Relaxed structures: C2/c Cs2PaF7(001) on Fm-3m SrO(100)

1 cell of Cs2PaF7(001) on 4 of SrO(100), with [010] along [011]; the film is strained by +1.5% and +0.8% in the plane and +0.0% along its normal. The learned potential PET-MAD placed the film on the substrate, for up to three pairs of terminations. DFT then relaxed up to 6 Å on each side of the interface, with the rest of the substrate held and the rest of the film rigid, and the same atoms of each slab alone.

The interface (12 Cs, 42 F, 28 O, 6 Pa and 28 Sr atoms), relaxed in r2SCAN+rVV10:
116
Lattice="-7.2816 0 0 -3.6408 -7.2816 0 0 0 51.2" pbc="T T F"
Sr -7.282 -3.641 6.528
Sr -3.641 -3.641 6.528
Sr -3.641 0 6.528
Sr 0 0 6.528
O -9.103 -5.466 6.599
O -5.462 -5.466 6.599
O -5.462 -1.825 6.599
O -1.821 -1.825 6.599
O -7.283 -7.28 9.079
O -3.642 -7.28 9.079
Sr -9.102 -5.46 9.078
Sr -5.461 -5.46 9.078
O -7.283 -3.639 9.079
O -3.642 -3.639 9.079
Sr -5.461 -1.819 9.078
Sr -1.82 -1.819 9.078
O -9.102 -5.461 11.659
O -5.461 -5.461 11.659
Sr -7.282 -3.641 11.659
Sr -3.641 -3.641 11.659
O -5.461 -1.82 11.659
O -1.82 -1.82 11.659
Sr -3.641 0 11.659
Sr 0 0 11.659
Sr -9.102 -5.461 14.234
Sr -5.461 -5.461 14.234
O -7.282 -3.641 14.234
O -3.641 -3.641 14.234
Sr -5.461 -1.82 14.234
Sr -1.82 -1.82 14.234
O -3.641 0 14.234
O 0 0 14.234
O -9.102 -5.461 16.808
O -5.461 -5.461 16.808
Sr -7.282 -3.641 16.808
Sr -3.641 -3.641 16.808
O -5.461 -1.82 16.808
O -1.82 -1.82 16.808
Sr -3.641 0 16.808
Sr 0 0 16.808
Sr -1.811 -1.825 19.295
Sr -9.095 -5.461 19.401
Sr -5.461 -5.46 19.37
O -7.328 -3.615 19.407
O -3.588 -3.614 19.381
Sr -5.479 -1.821 19.391
O -3.594 -0.03 19.396
O -0.042 -0.029 19.411
O -5.433 -5.427 21.773
O -5.468 -1.811 21.79
O -9.071 -5.507 21.857
Sr -7.311 -7.241 21.96
Sr -3.705 -3.689 21.951
Sr -10.874 -7.233 22.061
Sr -7.179 -3.695 22.101
O -1.892 -1.832 22.686
F -6.32 -7.006 24.187
F -3.014 -3.759 24.213
F -7.531 -3.317 24.505
F -7.388 -0.545 24.474
Pa -1.934 -1.798 24.812
Cs -8.877 -6.031 25.102
F -4.088 -1.653 25.215
Cs -5.014 -4.542 26.137
F -2.053 -3.304 26.58
F -1.922 -0.566 26.589
F -7.452 -5.31 27.338
F -7.285 -2.25 27.601
Cs -4.737 -0.912 28.089
F -9.822 -5.222 28.432
Pa -8.162 -3.833 28.783
F -5.899 -3.951 28.881
F -2.545 -2.47 29.122
Cs -4.935 -6.923 29.708
F -7.491 -5.589 30.051
F -7.531 -2.509 30.371
F -5.758 -0.168 30.705
F -9.449 -4.363 31.027
Cs -4.721 -3.027 31.371
F -3.366 -0.145 31.983
Pa -8.75 -6.103 32.261
F -3.716 -6.1 32.261
F -7.012 -4.774 32.543
Cs -1.081 -1.899 33.148
F -5.808 -0.562 33.493
F -9.401 -4.757 33.82
F -3.898 -2.421 34.149
F -7.491 -6.615 34.476
Cs -4.937 -5.281 34.813
F -6.288 -2.404 35.419
Pa -4.548 -1.074 35.705
F -2.3 -1.08 35.705
F -9.921 -7.019 35.994
Cs -8.576 -4.148 36.601
F -3.85 -2.814 36.944
F -7.531 -7.016 37.264
F -5.758 -4.674 37.598
F -5.808 -1.588 37.92
Cs -1.08 -0.252 38.264
F -3.385 -4.634 38.919
F -7.354 -3.386 39.234
Pa -5.137 -3.339 39.199
F -3.47 -1.956 39.519
Cs -8.43 -6.428 40.064
F -5.721 -5.277 40.255
F -5.82 -1.978 40.767
F -4.063 -7.159 41.068
F -4.059 -3.811 41.505
Cs -1.4 -2.687 41.805
F -6.485 -7.085 42.472
F -9.814 -5.664 42.639
Pa -4.713 -5.741 42.587
F -6.464 -4.42 42.719
Cs -5.123 -1.472 43.528
F -0.606 -0.141 43.881
F -4.449 -4.537 44.333

The strained slab of C2/c Cs2PaF7(001) alone (12 Cs, 42 F and 6 Pa atoms), relaxed in r2SCAN+rVV10:
60
Lattice="-7.2816 0 0 -3.6408 -7.2816 0 0 0 34.56" pbc="T T F"
F -2.094 -2.679 7.045
F -5.884 -7.13 7.403
Cs -8.578 -5.743 7.78
F -7.317 -2.764 8.593
F -3.949 -1.585 8.72
Pa -1.775 -1.466 8.75
F -0.053 -0.085 8.874
Cs -5.097 -4.507 9.491
F -2.41 -3.402 9.858
F -6.131 -7.27 10.174
F -8.004 -5.213 10.577
F -8.132 -1.865 11
Cs -5.397 -0.736 11.194
F -3.085 -5.194 11.794
F -6.503 -3.724 12.009
Pa -8.714 -3.817 12.08
F -3.14 -2.494 12.348
Cs -5.455 -6.892 12.99
F -8.012 -5.558 13.334
F -8.052 -2.478 13.654
F -6.279 -0.137 13.988
F -2.688 -4.332 14.31
Cs -5.241 -2.996 14.654
F -3.887 -0.114 15.266
Pa -9.27 -6.072 15.544
F -4.236 -6.069 15.544
F -7.533 -4.743 15.826
Cs -1.602 -1.868 16.431
F -6.329 -0.531 16.776
F -2.64 -4.727 17.103
F -4.418 -2.39 17.431
F -8.011 -6.584 17.759
Cs -5.457 -5.25 18.096
F -6.808 -2.373 18.702
Pa -5.068 -1.044 18.988
F -2.82 -1.049 18.987
F -10.442 -6.988 19.277
Cs -9.096 -4.117 19.883
F -4.371 -2.783 20.226
F -8.052 -6.985 20.547
F -6.279 -4.644 20.881
F -6.329 -1.557 21.203
Cs -1.6 -0.221 21.547
F -3.906 -4.603 22.201
F -7.875 -3.355 22.517
Pa -5.657 -3.308 22.481
F -3.99 -1.925 22.801
Cs -8.95 -6.397 23.347
F -6.242 -5.246 23.538
F -6.341 -1.948 24.049
F -4.583 -7.128 24.351
F -4.58 -3.781 24.787
Cs -1.92 -2.656 25.088
F -7.005 -7.054 25.755
Pa -5.233 -5.71 25.869
F -3.053 -5.633 25.921
F -6.985 -4.389 26.002
Cs -5.643 -1.441 26.811
F -1.126 -0.11 27.164
F -4.969 -4.506 27.616
